Relaxed structures: P63mc AlN(11-20) on C2/c Ta2O5(100)

1 cell of AlN(11-20) on 1 of Ta2O5(100), with [0001] along [010]; the film is strained by +2.6% and −2.7% in the plane and +0.1% along its normal. The learned potential PET-MAD placed the film on the substrate, for up to three pairs of terminations. DFT then relaxed up to 6 Å on each side of the interface, with the rest of the substrate held and the rest of the film rigid, and the same atoms of each slab alone.

The interface (24 Al, 24 N, 30 O and 12 Ta atoms), relaxed in r2SCAN+rVV10:
90
Lattice="4.8378 0 0 0 5.5109 0 0 0 50.4" pbc="T T F"
O 4.69 2.388 7.279
O 0.137 5.141 7.281
Ta 3.755 0.892 8.086
O 2.269 2.119 8.093
Ta 1.074 3.646 8.088
O 2.556 4.876 8.092
O 4.342 0.986 9.881
O 0.492 3.737 9.884
O 2.139 0.108 11.221
O 2.699 2.864 11.221
Ta 3.644 1.339 11.615
Ta 1.195 4.095 11.616
O 0.348 2.291 12.43
O 4.49 5.046 12.43
O 2.767 1.221 13.534
O 2.071 3.976 13.534
Ta 1.231 2.188 14.351
Ta 3.607 4.943 14.351
O 0.273 0.659 14.736
O 4.565 3.414 14.736
O 1.959 2.548 16.082
O 2.879 5.304 16.082
O 4.565 1.682 17.427
O 0.273 4.437 17.427
Ta 3.607 0.153 17.812
Ta 1.231 2.908 17.812
O 2.071 1.12 18.629
O 2.767 3.876 18.629
O 4.487 0.051 19.738
O 0.353 2.81 19.733
Ta 1.195 1.008 20.542
Ta 3.652 3.764 20.554
O 2.706 2.235 20.936
O 2.138 4.992 20.953
O 0.495 1.413 22.26
O 4.335 4.097 22.295
O 2.884 0.604 23.763
O 2.167 3.261 23.946
Ta 1.169 1.681 24.033
Ta 3.7 4.471 24.066
O 0.681 5.211 24.38
O 4.396 2.517 24.835
N 1.572 1.42 26.138
Al 3.431 1.469 26.084
N 3.826 5.125 26.157
Al 0.873 5.195 26.182
Al 0.949 2.368 27.628
N 1.454 4.177 27.631
N 3.906 2.369 27.663
Al 3.335 4.175 27.657
N 1.467 1.421 29.192
Al 3.354 1.421 29.194
Al 0.927 5.113 29.203
N 3.881 5.111 29.207
Al 0.931 2.349 30.745
N 1.465 4.17 30.745
N 3.883 2.356 30.751
Al 3.351 4.175 30.752
N 1.464 1.415 32.3
Al 3.35 1.42 32.3
Al 0.932 5.105 32.3
N 3.884 5.11 32.299
Al 0.932 2.349 33.852
N 3.884 2.355 33.852
N 1.464 4.17 33.852
Al 3.35 4.176 33.852
N 1.464 1.415 35.405
Al 3.35 1.42 35.404
Al 0.932 5.105 35.404
N 3.884 5.11 35.404
Al 0.932 2.349 36.957
N 3.884 2.355 36.957
N 1.464 4.17 36.957
Al 3.35 4.176 36.957
N 1.466 1.413 38.505
Al 3.35 1.418 38.503
Al 0.931 5.106 38.503
N 3.885 5.111 38.505
Al 0.932 2.353 40.038
Al 3.35 4.171 40.038
N 3.88 2.346 40.059
N 1.461 4.178 40.059
N 1.472 1.415 41.614
N 3.892 5.11 41.614
Al 3.356 1.409 41.652
Al 0.938 5.116 41.65
Al 0.844 2.513 42.965
Al 3.263 4.012 42.964
N 3.919 2.351 43.136
N 1.5 4.174 43.136

The strained slab of P63mc AlN(11-20) alone (24 Al and 24 N atoms), relaxed in r2SCAN+rVV10:
48
Lattice="4.8378 0 0 0 5.5109 0 0 0 30.24" pbc="T T F"
N 1.504 1.421 6.601
N 3.924 5.11 6.601
Al 3.271 1.264 6.771
Al 0.853 5.266 6.771
Al 0.945 2.363 8.09
N 3.9 2.358 8.132
N 1.481 4.172 8.132
Al 3.364 4.168 8.09
N 1.468 1.425 9.685
Al 3.356 1.419 9.701
Al 0.938 5.111 9.701
N 3.887 5.105 9.685
Al 0.938 2.352 11.237
N 3.89 2.359 11.242
N 1.472 4.171 11.242
Al 3.357 4.178 11.237
N 1.47 1.417 12.791
Al 3.356 1.423 12.791
Al 0.938 5.108 12.791
N 3.89 5.113 12.791
Al 0.938 2.352 14.344
N 3.89 2.358 14.343
N 1.47 4.173 14.344
Al 3.356 4.178 14.344
N 1.47 1.417 15.896
Al 3.356 1.423 15.896
Al 0.938 5.108 15.896
N 3.89 5.113 15.896
Al 0.938 2.352 17.448
N 3.89 2.358 17.448
N 1.47 4.173 17.449
Al 3.356 4.178 17.448
N 1.472 1.416 18.997
Al 3.356 1.421 18.995
Al 0.937 5.109 18.995
N 3.891 5.114 18.997
Al 0.938 2.356 20.53
Al 3.356 4.174 20.53
N 3.886 2.349 20.55
N 1.467 4.181 20.55
N 1.478 1.418 22.106
Al 3.362 1.411 22.143
Al 0.944 5.119 22.142
N 3.897 5.113 22.105
Al 0.85 2.516 23.457
Al 3.268 4.015 23.456
N 3.925 2.354 23.628
N 1.505 4.177 23.628
